Relaxed point defects in Co2Si (Pnma)

Each is one defect in a periodic cell, named by the atoms that it adds and removes. Nearby atoms may have rearranged, and its site needn't be the most stable one. Unless it was free, the lattice is the bulk crystal's, which may come from another functional.

One interstitial C atom (CCo48Si24, net moment 34.8 μB), relaxed in r2SCAN with the lattice free:
73
Lattice="-0.0005 -11.1234 -0.0037 4.837 -7.4177 -7.0161 0.0395 14.8359 14.0589" pbc="T T T"
Co 3.988 -12.07 -3.947
Co 4.018 -4.632 -3.95
Co 4.011 -8.357 -3.83
Si 3.394 -13.917 -2.783
Si 3.393 -10.221 -2.756
Si 3.396 -6.482 -2.768
Co 2.245 -12.067 -1.976
Co 2.241 -4.639 -1.979
Co 2.236 -8.351 -1.946
Co 4.662 -12.057 -1.551
Co 4.671 -4.668 -1.565
Co 4.679 -8.328 -1.514
Si 1.006 -10.193 -0.757
Si 0.967 -6.503 -0.755
Si 1.009 -2.799 -0.761
Co 3.272 -10.202 -0.434
Co 3.263 -6.496 -0.448
Co 3.282 -2.794 -0.449
Co 1.581 -8.344 0.438
Co 1.598 -4.654 0.4
Co 1.556 -0.933 0.422
Si 3.871 -8.352 0.74
Si 3.886 -4.644 0.724
Si 3.85 -0.935 0.744
Co 0.178 -6.495 1.539
Co 0.199 -2.846 1.55
Co 0.208 0.977 1.573
Co 2.607 -6.508 1.925
Co 2.611 -2.781 1.928
Co 2.616 0.916 1.96
Si 1.415 -4.655 2.677
Si 1.468 -0.938 2.776
Si 1.478 2.781 2.788
Co 4.012 -4.645 3.041
Co 4.045 -0.908 3.059
Co 4.032 2.745 3.055
Co 0.854 -6.487 3.94
Co 0.864 -2.805 3.945
Co 0.871 0.921 3.96
Si 3.398 -6.541 4.158
Si 3.402 -2.747 4.159
Si 3.413 0.918 4.26
Co 2.242 -4.647 4.927
Co 2.265 -0.937 5.07
Co 2.264 2.776 5.071
Co 4.719 -4.639 5.415
Co 4.684 -0.948 5.479
Co 4.688 2.783 5.476
Si 0.91 -2.759 6.283
Si 1.007 0.922 6.296
Si 0.906 4.596 6.283
C 3.161 6.48 6.457
Co 3.267 -2.808 6.554
Co 3.295 0.921 6.591
Co 3.267 4.646 6.553
Co 1.588 6.482 7.449
Co 1.626 -0.945 7.466
Co 1.616 2.786 7.463
Si 3.903 -0.924 7.771
Si 3.897 2.764 7.774
Si 4.094 6.49 8.063
Co 0.201 0.919 8.561
Co 0.207 4.639 8.574
Co 0.215 8.328 8.573
Co 2.625 0.919 8.987
Co 2.641 4.62 9.008
Co 2.648 8.346 9.013
Si 1.474 2.772 9.802
Si 1.503 6.486 9.809
Si 1.479 10.19 9.803
Co 0.853 0.918 10.969
Co 0.864 4.632 10.975
Co 0.872 8.336 10.982

One interstitial B atom (BCo48Si24, net moment 35 μB), relaxed in r2SCAN with the lattice free:
73
Lattice="-0.0006 -11.1163 -0.0046 4.8358 -7.4136 -7.0213 0.0468 14.8276 14.0742" pbc="T T T"
Co 3.963 -12.042 -3.948
Co 4.009 -4.613 -3.948
Co 4.008 -8.33 -3.833
Si 3.377 -13.89 -2.781
Si 3.38 -10.192 -2.753
Si 3.396 -6.459 -2.761
Co 2.237 -12.039 -1.967
Co 2.236 -4.621 -1.982
Co 2.232 -8.323 -1.943
Co 4.671 -4.635 -1.557
Co 4.655 -12.03 -1.549
Co 4.678 -8.317 -1.507
Si 0.983 -10.171 -0.752
Si 0.967 -6.48 -0.759
Si 0.987 -2.773 -0.762
Co 3.257 -10.176 -0.43
Co 3.261 -6.475 -0.442
Co 3.268 -2.771 -0.445
Co 1.575 -8.321 0.441
Co 1.593 -4.629 0.391
Co 1.552 -0.914 0.429
Si 3.864 -8.327 0.747
Si 3.881 -4.621 0.722
Si 3.848 -0.915 0.745
Co 0.175 -6.473 1.535
Co 0.192 -2.814 1.551
Co 0.204 0.99 1.584
Co 2.604 -6.479 1.939
Co 2.608 -2.763 1.94
Co 2.613 0.934 1.966
Si 1.374 -4.631 2.647
Si 1.463 -0.917 2.778
Si 1.473 2.796 2.792
Co 4.032 -4.623 3.033
Co 4.045 -0.897 3.064
Co 4.026 2.773 3.067
Co 0.825 -6.47 3.934
Co 0.838 -2.776 3.941
Co 0.867 0.939 3.971
Si 3.416 -6.504 4.194
Si 3.415 -2.738 4.192
Si 3.409 0.937 4.262
Co 2.202 -4.627 4.824
Co 2.263 -0.925 5.072
Co 2.261 2.801 5.075
Co 4.718 -4.618 5.404
Co 4.687 -0.92 5.483
Co 4.689 2.795 5.482
Si 0.952 -2.758 6.28
Si 1.003 0.941 6.304
Si 0.946 4.634 6.28
B 3.085 6.497 6.403
Co 3.295 -2.756 6.589
Co 3.291 0.94 6.596
Co 3.288 4.634 6.585
Co 1.627 -0.927 7.472
Co 1.615 2.805 7.471
Co 1.552 6.501 7.503
Si 3.906 -0.899 7.793
Si 3.9 2.776 7.793
Si 4.053 6.51 8.068
Co 0.201 0.936 8.569
Co 0.203 4.648 8.583
Co 0.209 8.354 8.585
Co 2.626 0.934 8.991
Co 2.638 4.643 9.021
Co 2.646 8.36 9.032
Si 1.487 2.79 9.814
Si 1.507 6.504 9.839
Si 1.475 10.203 9.809
Co 0.865 0.936 10.977
Co 0.872 4.65 10.987
Co 0.867 8.354 10.993

One interstitial O atom (Co48OSi24, net moment 37.5 μB), relaxed in r2SCAN with the lattice free:
73
Lattice="-0.0015 11.1386 0.0026 -4.8631 -7.4267 -7.0059 -0.0239 14.8547 14.0268" pbc="T T T"
Co -4.681 -2.784 -5.491
Co -4.693 0.953 -5.497
Co -4.683 4.638 -5.464
Si -3.603 -0.867 -4.426
Si -3.402 2.77 -4.24
Si -3.401 6.45 -4.239
Co -4.167 -2.855 -3.063
Co -4.004 0.911 -3.082
Co -4.029 4.622 -3.064
Co -2.599 2.793 -1.968
Co -2.607 6.505 -1.963
Co -2.611 -0.82 -1.779
Si -3.907 0.935 -0.726
Si -3.871 4.637 -0.744
Si -3.901 8.341 -0.706
Co -1.585 4.64 -0.458
Co -1.585 0.942 -0.434
Co -1.615 8.342 -0.406
Co -3.263 2.779 0.425
Co -3.274 6.49 0.442
Co -3.296 10.216 0.495
Si -0.969 2.788 0.724
Si -0.985 6.493 0.74
Si -0.993 10.219 0.723
Co -4.677 4.642 1.52
Co -4.692 8.355 1.555
Co -4.698 12.071 1.556
Co -2.252 4.62 1.922
Co -2.263 8.372 1.976
Co -2.265 12.064 1.953
Si -3.436 13.914 2.743
Si -3.338 6.496 2.768
Si -3.408 10.215 2.807
Co -0.847 13.918 3.045
Co -0.899 6.498 3.075
Co -0.836 10.2 3.052
Co -3.968 4.634 3.925
Co -4.021 8.352 3.958
Co -4.032 12.07 3.951
Si -1.529 4.636 4.232
Si -1.461 12.055 4.196
Si -1.432 8.357 4.26
Co -2.605 13.898 5.027
Co -2.615 6.512 5.078
Co -2.604 10.206 5.05
Co -0.171 10.199 5.447
Co -0.177 13.915 5.448
Co -0.19 6.49 5.481
Si -3.898 8.343 6.277
Si -3.875 12.051 6.28
Si -3.884 15.777 6.263
Co -1.573 12.054 6.508
Co -1.604 8.353 6.576
Co -1.594 15.781 6.561
Co -3.281 10.189 7.435
Co -3.253 13.929 7.409
Co -3.283 17.63 7.461
Si -0.959 10.196 7.726
Si -0.967 13.93 7.709
Si -0.997 17.634 7.747
Co -2.256 11.952 8.779
Co -2.262 15.765 8.966
Co -2.269 19.477 8.971
Co -0.699 13.987 10.063
Co -0.839 17.649 10.067
Co -0.864 21.36 10.085
O -2.445 12.993 10.514
Si -1.467 15.82 11.242
Si -1.466 19.5 11.243
Si -1.266 23.137 11.429
Co -0.186 13.915 12.491
Co -0.185 17.632 12.467
Co -0.175 21.317 12.5

One interstitial F atom (Co48FSi24, net moment 38 μB), relaxed in r2SCAN with the lattice free:
73
Lattice="-0.0044 -11.1338 -0.0012 4.9007 -7.4213 -7.0228 0.0101 14.8465 14.0484" pbc="T T T"
Co 4.006 -12.082 -4.032
Co 4.04 -8.364 -3.958
Co 4.07 -4.649 -3.937
Si 3.402 -13.946 -2.803
Si 3.41 -10.209 -2.811
Si 3.469 -6.507 -2.768
Co 2.265 -12.074 -2.001
Co 2.272 -8.342 -1.96
Co 2.291 -4.642 -1.954
Co 4.747 -12.206 -1.806
Co 4.727 -8.41 -1.54
Co 4.742 -4.661 -1.54
Si 1.033 -2.807 -0.786
Si 0.851 -10.214 -0.747
Si 0.994 -6.489 -0.691
Co 3.033 -10.132 -0.478
Co 3.299 -6.499 -0.448
Co 3.328 -2.77 -0.432
F 4.75 -0.1 0.04
Co 1.623 -4.641 0.44
Co 1.506 -0.944 0.402
Co 1.586 -8.357 0.457
Si 3.912 -8.345 0.722
Si 3.924 -4.642 0.725
Si 3.58 -1.055 1.036
Co 0.169 -6.504 1.544
Co 0.167 -2.834 1.501
Co 0.19 0.935 1.591
Co 2.629 -6.512 1.955
Co 2.611 -2.86 2.023
Co 2.643 0.913 1.991
Si 1.422 -0.938 2.734
Si 1.414 -4.685 2.762
Si 1.471 2.758 2.778
Co 4.079 -4.648 3.052
Co 4.129 -0.94 3.136
Co 4.073 2.801 3.082
Co 0.845 -6.537 3.938
Co 0.789 -2.791 3.869
Co 0.848 0.906 3.964
Si 3.454 -6.497 4.238
Si 3.507 0.951 4.244
Si 3.506 -2.794 4.272
Co 2.287 -4.645 5.004
Co 2.31 -0.878 4.984
Co 2.291 2.775 5.061
Co 4.732 -4.682 5.427
Co 4.75 -0.89 5.508
Co 4.75 2.775 5.47
Si 1.366 -2.695 5.966
Si 0.993 0.893 6.291
Si 1.011 4.598 6.313
Co 3.432 -2.785 6.612
Co 3.295 0.904 6.573
Co 3.321 4.629 6.554
Co 1.598 -0.991 7.431
Co 1.808 6.464 7.44
Co 1.624 2.751 7.464
Si 3.925 2.761 7.702
Si 3.896 -0.927 7.804
Si 4.014 6.477 7.77
Co 0.182 0.914 8.555
Co 0.195 4.651 8.565
Co 0.212 8.489 8.807
Co 2.63 0.902 8.965
Co 2.639 4.625 8.956
Co 2.663 8.335 9.012
Si 1.459 2.773 9.78
Si 1.498 6.48 9.798
Si 1.517 10.209 9.811
Co 0.855 0.912 10.95
Co 0.891 4.632 10.975
Co 0.913 8.35 11.048

One interstitial N atom (Co48NSi24, net moment 36.9 μB), relaxed in r2SCAN with the lattice free:
73
Lattice="0.0121 11.1522 0.0109 -4.8787 -7.4471 -7.0096 0.0241 14.8836 14.0137" pbc="T T T"
Co -4.701 -2.837 -5.485
Co -4.698 0.906 -5.484
Co -4.682 4.632 -5.449
Si -3.579 -1.027 -4.392
Si -3.397 2.829 -4.229
Si -3.403 6.489 -4.226
Co -4.026 -2.812 -3.076
Co -4.063 0.968 -3.07
Co -4.02 4.645 -3.045
Co -2.593 -1.01 -1.85
Co -2.597 2.788 -1.936
Co -2.594 6.48 -1.948
Si -3.889 0.931 -0.705
Si -3.878 4.637 -0.719
Si -3.872 8.347 -0.729
Co -1.599 0.935 -0.397
Co -1.586 4.64 -0.435
Co -1.573 8.346 -0.425
Co -3.258 6.495 0.443
Co -3.277 2.786 0.458
Co -3.269 10.21 0.474
Si -0.987 2.779 0.741
Si -0.967 6.488 0.739
Si -0.975 10.221 0.744
Co -4.666 8.342 1.544
Co -4.68 4.641 1.555
Co -4.671 12.072 1.567
Co -2.251 4.632 1.95
Co -2.242 8.364 1.954
Co -2.244 12.075 1.986
Si -3.374 6.493 2.771
Si -3.383 10.222 2.79
Si -3.385 13.935 2.791
Co -0.877 6.497 3.071
Co -0.815 10.22 3.062
Co -0.816 13.932 3.068
Co -3.949 8.361 3.943
Co -4.011 4.638 3.952
Co -3.998 12.078 3.957
Si -1.443 4.636 4.224
Si -1.452 8.365 4.243
Si -1.429 12.075 4.234
Co -2.57 13.935 5.04
Co -2.584 6.495 5.061
Co -2.575 10.226 5.064
Co -0.16 6.516 5.47
Co -0.146 10.218 5.459
Co -0.143 13.939 5.459
Si -3.859 8.371 6.276
Si -3.839 12.079 6.273
Si -3.839 15.789 6.281
Co -1.568 8.363 6.571
Co -1.549 12.072 6.556
Co -1.545 15.801 6.552
Co -3.24 10.218 7.449
Co -3.227 13.923 7.411
Co -3.241 17.665 7.45
Si -0.948 10.221 7.733
Si -0.937 13.927 7.72
Si -0.942 17.663 7.754
Co -2.233 15.868 8.864
Co -2.229 12.07 8.95
Co -2.22 19.53 8.973
Co -0.763 13.89 10.084
Co -0.8 17.67 10.09
Co -0.794 21.365 10.071
N -2.401 14.871 10.514
Si -1.429 12.029 11.243
Si -1.411 19.521 11.251
Si -1.247 15.885 11.406
Co -0.128 13.952 12.498
Co -0.125 17.695 12.499
Co -0.132 21.379 12.474
